Relaxed structures: Ni3Ga4 with Ag on 11 of 24 Ni sites and Zn on 16 of 32 Ga sites

The cell and atoms relaxed within their starting symmetry. The learned potential PET-MAD chose the sites of any additives.

The crystal (Ag11Ga16Ni13Zn16), relaxed in r2SCAN:
56
Lattice="10.251 -0.1059 0.2039 -3.517 9.5827 -0.2198 -3.2002 -4.8699 8.417" pbc="T T T"
Ni -2.493 7.241 -0.115
Ga 5.288 6.886 0.03
Zn 0.091 -0.036 0.119
Ni 4.132 2.269 0.162
Zn 1.698 2.362 0.234
Zn 3.522 4.619 0.153
Ag 7.733 -0.107 0.254
Ga 1.657 -0.975 1.992
Ag -2.463 3.523 2.013
Zn 6.598 5.771 2.027
Ag -0.924 5.913 1.982
Ni 5.927 8.113 1.99
Ga 3.218 1.135 2.058
Ag 5.961 1.134 2.143
Ga 5.101 3.658 2.132
Ga 1.71 5.865 2.06
Ni 4.105 5.966 2.111
Ga 0.28 3.192 2.179
Ni 2.701 3.546 2.227
Zn -1.51 1.044 2.281
Ga 6.989 -1.296 2.606
Zn -0.087 0.065 3.975
Ni 0.886 4.694 3.975
Ni 4.335 2.188 4.137
Zn 5.068 7.091 4.08
Ag 0.947 -2.398 4.191
Zn -3.393 2.415 4.182
Ni -0.807 2.475 4.233
Ga 3.504 4.569 4.24
Ni 2.596 6.868 4.216
Zn 0.123 7.031 4.186
Ag 2.688 -0.118 4.326
Zn 1.806 2.428 4.268
Ga 5.396 -0.161 4.389
Ga -1.604 4.722 4.367
Ga -1.848 1.071 5.946
Zn 0.069 3.699 6.149
Ga 1.491 5.837 6.099
Ga 5.144 3.392 6.238
Ga -3.076 5.798 6.234
Ni 4.551 -1.305 6.313
Zn 6.991 -1.154 6.286
Ag 0.857 1.083 6.264
Ni -2.507 3.378 6.257
Ag -2.395 -3.572 6.36
Ag -0.637 -1.321 6.364
Ni 5.967 1.144 6.405
Zn 3.518 1.223 6.418
Zn 2.05 -1.373 6.606
Ni -4.173 4.644 8.038
Zn -1.68 4.709 8.167
Zn 3.406 -2.473 8.281
Ga 4.998 -0.074 8.288
Ga -3.28 2.311 8.262
Ag -0.656 2.273 8.343
Ag 6.111 -2.513 8.497
